Relaxed structures: P-3m1 La2O3(0001) on P41212 TeO2(110)

4 cells of La2O3(0001) on 1 of TeO2(110), with [1-100] along [1-10]; the film is strained by −0.6% and −3.2% in the plane and +2.6% along its normal. The learned potential PET-MAD placed the film on the substrate, for up to three pairs of terminations. DFT then relaxed up to 6 Å on each side of the interface, with the rest of the substrate held and the rest of the film rigid, and the same atoms of each slab alone.

The interface (24 La, 84 O and 24 Te atoms), relaxed in r2SCAN+rVV10:
132
Lattice="6.7541 0 0 0 7.6001 0 0 0 53.76" pbc="T T F"
O 4.801 0.999 6.905
Te 0.072 0.448 7.368
Te 3.284 1.982 7.372
O 2.216 0.449 7.637
O 0.128 1.951 8.481
O 6.411 6.646 8.506
O 3.731 2.397 9.184
O 2.911 5.323 9.246
O 5.436 4.394 9.991
O 1.33 3.455 10.333
Te 3.364 4.003 10.409
Te 6.614 5.776 10.502
Te 0.114 2.041 10.608
Te 3.362 7.571 10.698
O 1.271 0.549 10.776
O 5.359 7.1 11.059
O 3.705 1.386 11.922
O 2.868 6.176 11.907
O 6.356 5.154 12.541
O 0.426 2.323 12.682
O 4.713 3.311 13.548
O 2.041 4.289 13.548
Te 0 3.8 13.801
Te 3.531 1.9 13.955
Te 3.223 5.7 13.955
Te 0 0 14.11
O 4.713 0.489 14.363
O 2.041 7.111 14.363
O 0.407 1.411 15.291
O 6.347 6.189 15.291
O 3.784 2.389 15.997
O 2.97 5.211 15.997
O 1.336 3.311 16.925
O 5.418 4.289 16.925
Te 3.377 3.8 17.178
Te 0.154 1.9 17.332
Te 6.6 5.7 17.332
Te 3.377 0 17.487
O 1.336 0.489 17.74
O 5.418 7.111 17.74
O 3.784 1.411 18.668
O 2.97 6.189 18.668
O 0.407 2.389 19.374
O 6.347 5.211 19.374
O 4.713 3.311 20.302
O 2.041 4.289 20.302
Te 0 3.8 20.555
Te 3.531 1.9 20.71
Te 3.223 5.7 20.71
Te 0 0 20.864
O 4.713 0.489 21.117
O 2.041 7.111 21.117
O 6.31 6.106 21.941
O 0.377 1.331 22.148
O 3.955 2.412 22.76
O 3.097 5.212 22.758
O 1.46 3.262 23.469
Te 3.4 3.775 23.948
O 5.518 4.365 23.958
Te 6.674 5.853 23.992
Te 0.226 1.975 24.137
Te 3.454 0.14 24.314
O 5.482 7.278 24.264
O 1.349 0.583 24.675
O 3.867 1.446 25.513
O 3.112 6.242 25.571
O 0.757 2.99 26.062
O 6.681 5.787 26.09
Te 0.062 4.294 27.173
Te 2.738 6.713 27.476
O 1.763 4.992 27.895
O 4.391 6.136 28.012
O 2.546 6.903 29.741
O 6.053 1.116 29.951
O 2.69 2.959 30.027
O 6.137 4.83 30.007
La 4.914 6.758 30.366
La 4.89 2.968 30.649
La 1.593 4.895 30.61
La 1.484 1.142 30.708
O 3.817 1.067 32.145
O 3.802 4.978 32.059
O 0.459 2.982 32.184
O 0.535 6.804 32.157
La 6.142 4.915 33.644
La 6.112 1.088 33.672
La 2.733 2.998 33.687
La 2.767 6.807 33.658
O 4.967 3.014 34.33
O 1.592 1.106 34.364
O 1.598 4.898 34.36
O 4.986 6.79 34.377
O 6.138 1.102 36.148
O 2.761 3.002 36.148
O 6.138 4.902 36.148
O 2.761 6.802 36.148
La 1.606 1.101 36.837
La 4.983 3.001 36.837
La 1.606 4.901 36.837
La 4.983 6.801 36.837
O 3.876 1.102 38.375
O 0.499 3.002 38.375
O 3.876 4.902 38.375
O 0.499 6.802 38.375
La 6.144 1.101 39.915
La 2.767 3.001 39.915
La 6.144 4.901 39.915
La 2.767 6.801 39.915
O 1.613 1.101 40.605
O 4.99 3.001 40.605
O 1.613 4.901 40.605
O 4.99 6.801 40.605
O 6.151 1.103 42.371
O 2.774 3.003 42.371
O 6.151 4.903 42.371
O 2.774 6.803 42.371
La 1.624 1.101 43.073
La 5.002 3.001 43.073
La 1.624 4.901 43.073
La 5.002 6.801 43.073
O 3.906 1.108 44.606
O 0.529 3.008 44.606
O 3.906 4.908 44.606
O 0.529 6.808 44.606
La 6.212 1.102 46.172
La 2.835 3.002 46.172
La 6.212 4.902 46.172
La 2.835 6.802 46.172
O 1.686 1.102 46.848
O 5.063 3.002 46.848
O 1.686 4.902 46.848
O 5.063 6.802 46.848

The strained slab of P-3m1 La2O3(0001) alone (24 La and 36 O atoms), relaxed in r2SCAN+rVV10:
60
Lattice="6.7541 0 0 0 7.6001 0 0 0 30.24" pbc="T T F"
O 6.082 1.096 6.674
O 2.705 2.996 6.674
O 6.082 4.896 6.674
O 2.705 6.796 6.674
La 1.553 1.096 7.333
La 4.93 2.996 7.333
La 1.553 4.896 7.333
La 4.93 6.796 7.333
O 3.86 1.096 8.881
O 0.483 2.996 8.881
O 3.86 4.896 8.881
O 0.483 6.796 8.881
La 6.145 1.095 10.412
La 2.768 2.995 10.412
La 6.145 4.895 10.412
La 2.768 6.795 10.412
O 1.615 1.095 11.104
O 4.992 2.995 11.104
O 1.615 4.895 11.104
O 4.992 6.795 11.104
O 6.156 1.095 12.892
O 2.779 2.995 12.892
O 6.156 4.895 12.892
O 2.779 6.795 12.892
La 1.623 1.095 13.581
La 5 2.994 13.581
La 1.623 4.894 13.581
La 5 6.795 13.581
O 3.893 1.095 15.12
O 0.516 2.995 15.12
O 3.893 4.895 15.12
O 0.516 6.795 15.12
La 6.161 1.095 16.66
La 2.784 2.995 16.66
La 6.161 4.895 16.66
La 2.784 6.795 16.66
O 1.63 1.095 17.349
O 5.007 2.995 17.349
O 1.63 4.895 17.349
O 5.007 6.795 17.349
O 6.168 1.096 19.116
O 2.791 2.996 19.116
O 6.168 4.896 19.116
O 2.791 6.796 19.116
La 1.642 1.094 19.818
La 5.019 2.994 19.818
La 1.642 4.894 19.818
La 5.019 6.794 19.818
O 3.923 1.101 21.351
O 0.546 3.001 21.351
O 3.923 4.901 21.351
O 0.546 6.801 21.351
La 6.23 1.095 22.917
La 2.853 2.995 22.917
La 6.23 4.895 22.917
La 2.853 6.795 22.917
O 1.703 1.095 23.593
O 5.08 2.995 23.593
O 1.703 4.895 23.593
O 5.08 6.795 23.593

The interface (24 La, 84 O and 24 Te atoms), relaxed in r2SCAN+rVV10:
132
Lattice="6.7541 0 0 0 7.6001 0 0 0 53.76" pbc="T T F"
O 5.139 2.938 6.876
Te 3.637 2.231 7.573
Te 6.246 7.58 7.681
O 4.346 0.399 7.878
O 6.204 6.059 8.748
O 0.322 1.213 8.799
O 3.799 2.478 9.481
O 2.92 5.314 9.585
O 1.272 3.252 10.354
O 5.357 4.215 10.607
Te 3.271 3.938 10.732
Te 6.542 5.653 10.829
Te 0.089 1.886 10.872
Te 3.306 7.555 11.002
O 5.351 7.076 11.231
O 1.258 0.441 11.303
O 3.745 1.356 12.221
O 2.918 6.146 12.22
O 0.411 2.395 12.886
O 6.377 5.246 12.929
O 4.713 3.311 13.843
O 2.041 4.289 13.843
Te 0 3.8 14.096
Te 3.531 1.9 14.25
Te 3.223 5.7 14.25
Te 0 0 14.405
O 4.713 0.489 14.658
O 2.041 7.111 14.658
O 0.407 1.411 15.586
O 6.347 6.189 15.586
O 3.784 2.389 16.292
O 2.97 5.211 16.292
O 1.336 3.311 17.22
O 5.418 4.289 17.22
Te 3.377 3.8 17.473
Te 0.154 1.9 17.627
Te 6.6 5.7 17.627
Te 3.377 0 17.782
O 1.336 0.489 18.035
O 5.418 7.111 18.035
O 3.784 1.411 18.963
O 2.97 6.189 18.963
O 0.407 2.389 19.669
O 6.347 5.211 19.669
O 4.713 3.311 20.597
O 2.041 4.289 20.597
Te 0 3.8 20.85
Te 3.531 1.9 21.005
Te 3.223 5.7 21.005
Te 0 0 21.159
O 4.713 0.489 21.412
O 2.041 7.111 21.412
O 0.342 1.441 22.311
O 6.372 6.19 22.37
O 3.936 2.397 23.097
O 3.137 5.299 23.068
O 1.467 3.345 23.491
Te 3.349 3.811 24.21
O 5.474 4.302 24.157
Te 0.301 2.098 24.35
Te 6.614 5.775 24.44
Te 3.377 0.031 24.502
O 1.392 0.609 24.695
O 5.388 7.129 24.779
O 2.737 6.143 25.599
O 1.102 3.088 25.963
O 3.645 0.859 26.177
O 6.385 5.412 26.592
Te 0.489 4.047 27.53
Te 3.174 6.787 27.459
O 2.153 4.914 27.941
O 1.767 0.18 28.05
O 6.672 4.847 29.726
O 6.556 1.125 29.965
O 3.413 6.706 30.002
O 3.28 2.912 30.083
La 2.06 1.002 30.376
La 2.167 4.832 30.611
La 5.612 6.767 30.643
La 5.494 2.96 30.718
O 1.034 6.74 32.049
O 0.975 3.038 32.134
O 4.556 1.042 32.237
O 4.524 4.872 32.17
La 6.739 1.077 33.679
La 3.368 2.954 33.676
La 6.751 4.862 33.707
La 3.402 6.783 33.663
O 2.221 1.065 34.359
O 5.582 2.969 34.389
O 2.239 4.873 34.352
O 5.604 6.772 34.391
O 0.009 1.071 36.163
O 3.386 2.971 36.163
O 0.009 4.871 36.163
O 3.386 6.771 36.163
La 2.231 1.07 36.852
La 5.608 2.97 36.852
La 2.231 4.87 36.852
La 5.608 6.77 36.852
O 4.5 1.071 38.39
O 1.123 2.971 38.39
O 4.5 4.871 38.39
O 1.123 6.771 38.39
La 0.014 1.07 39.93
La 3.391 2.97 39.93
La 0.014 4.87 39.93
La 3.391 6.77 39.93
O 2.237 1.07 40.62
O 5.614 2.97 40.62
O 2.237 4.87 40.62
O 5.614 6.77 40.62
O 0.021 1.072 42.386
O 3.399 2.972 42.386
O 0.021 4.872 42.386
O 3.399 6.772 42.386
La 2.249 1.069 43.088
La 5.626 2.97 43.088
La 2.249 4.87 43.088
La 5.626 6.769 43.088
O 4.53 1.077 44.621
O 1.153 2.977 44.621
O 4.53 4.877 44.621
O 1.153 6.777 44.621
La 0.083 1.071 46.187
La 3.46 2.971 46.187
La 0.083 4.871 46.187
La 3.46 6.771 46.187
O 2.31 1.071 46.863
O 5.687 2.971 46.863
O 2.31 4.871 46.863
O 5.687 6.771 46.863
